Relaxed surfaces of MoSi2 (I4/mmm)

Miller indices refer to the conventional cell with roughly a = 3.2 Å, c = 7.8 Å. A slab's termination, or an adsorbate's site, needn't be the most stable one. Unless it was free, the lattice is the bulk crystal's, which may come from another functional.

A (001) slab (3 Mo and 6 Si atoms), relaxed in RPBE:
9
Lattice="3.2309 0 0 0 3.2309 0 0 0 25.0905" pbc="T T F"
Si 0 0 7.388
Mo 1.615 1.615 8.62
Si 0 0 9.912
Si 1.615 1.615 11.228
Mo 0 0 12.545
Si 1.615 1.615 13.863
Si 0 0 15.178
Mo 1.615 1.615 16.471
Si 0 0 17.703

A (001) slab with CO added as an adsorbate (1 C, 12 Mo, 1 O and 24 Si atoms), relaxed in RPBE with the first 20 atoms held:
38
Lattice="6.4618 0 0 0 6.4618 0 0 0 25.0905" pbc="T T F"
Si 0 0 6.138
Si 3.231 0 6.138
Si 0 3.231 6.138
Si 3.231 3.231 6.138
Mo 1.615 1.615 7.37
Mo 4.846 1.615 7.37
Mo 1.615 4.846 7.37
Mo 4.846 4.846 7.37
Si 0 0 8.662
Si 3.231 0 8.662
Si 0 3.231 8.662
Si 3.231 3.231 8.662
Si 1.615 1.615 9.978
Si 4.846 1.615 9.978
Si 1.615 4.846 9.978
Si 4.846 4.846 9.978
Mo 0 0 11.295
Mo 3.231 0 11.295
Mo 0 3.231 11.295
Mo 3.231 3.231 11.295
Si 1.615 1.615 12.597
Si 4.846 1.603 12.614
Si 1.615 4.848 12.597
Si 4.846 4.859 12.614
Si 3.238 0 13.938
Si 6.455 0 13.938
Si 3.277 3.231 13.935
Si 6.416 3.231 13.935
Mo 1.615 1.635 15.169
Mo 1.615 4.828 15.169
Mo 4.846 1.582 15.275
Mo 4.846 4.881 15.276
Si 3.235 3.231 16.443
Si 6.458 3.231 16.443
Si 0.219 0 16.567
Si 3.012 0 16.567
C 1.615 6.459 18.098
O 1.615 6.459 19.287

A (001) slab with CO added as an adsorbate (1 C, 12 Mo, 1 O and 24 Si atoms), relaxed in RPBE with the first 20 atoms held:
38
Lattice="6.4618 0 0 0 6.4618 0 0 0 25.0905" pbc="T T F"
Si 0 0 6.138
Si 3.231 0 6.138
Si 0 3.231 6.138
Si 3.231 3.231 6.138
Mo 1.615 1.615 7.37
Mo 4.846 1.615 7.37
Mo 1.615 4.846 7.37
Mo 4.846 4.846 7.37
Si 0 0 8.662
Si 3.231 0 8.662
Si 0 3.231 8.662
Si 3.231 3.231 8.662
Si 1.615 1.615 9.978
Si 4.846 1.615 9.978
Si 1.615 4.846 9.978
Si 4.846 4.846 9.978
Mo 0 0 11.295
Mo 3.231 0 11.295
Mo 0 3.231 11.295
Mo 3.231 3.231 11.295
Si 1.616 1.615 12.579
Si 4.846 1.615 12.607
Si 1.616 4.846 12.607
Si 4.847 4.846 12.591
Si 0.007 0.007 13.934
Si 3.225 0.007 13.934
Si 0.007 3.224 13.934
Si 3.225 3.224 13.934
Mo 4.847 4.846 15.133
Mo 4.847 1.615 15.231
Mo 1.616 4.846 15.231
Mo 1.616 1.615 15.464
Si 3.326 3.325 16.477
Si 6.368 3.325 16.476
Si 3.326 6.367 16.477
Si 6.368 6.368 16.476
C 1.617 1.615 17.482
O 1.612 1.615 18.656

A (001) slab with CO added as an adsorbate (1 C, 12 Mo, 1 O and 24 Si atoms), relaxed in RPBE with the first 20 atoms held:
38
Lattice="6.4618 0 0 0 6.4618 0 0 0 25.0905" pbc="T T F"
Si 0 0 6.138
Si 3.231 0 6.138
Si 0 3.231 6.138
Si 3.231 3.231 6.138
Mo 1.615 1.615 7.37
Mo 4.846 1.615 7.37
Mo 1.615 4.846 7.37
Mo 4.846 4.846 7.37
Si 0 0 8.662
Si 3.231 0 8.662
Si 0 3.231 8.662
Si 3.231 3.231 8.662
Si 1.615 1.615 9.978
Si 4.846 1.615 9.978
Si 1.615 4.846 9.978
Si 4.846 4.846 9.978
Mo 0 0 11.295
Mo 3.231 0 11.295
Mo 0 3.231 11.295
Mo 3.231 3.231 11.295
Si 1.617 1.615 12.609
Si 4.846 1.615 12.609
Si 1.617 4.845 12.608
Si 4.846 4.845 12.608
Si 0.001 3.229 13.927
Si 3.233 3.228 13.946
Si 0.001 6.46 13.885
Si 3.232 6.461 13.927
Mo 1.595 1.591 15.232
Mo 4.871 1.59 15.232
Mo 1.595 4.866 15.23
Mo 4.87 4.866 15.231
Si 0.003 6.46 16.449
Si 0.002 3.229 16.456
Si 3.233 3.227 16.471
Si 3.231 6.459 16.456
C 0.014 6.448 18.32
O 0.019 6.442 19.481
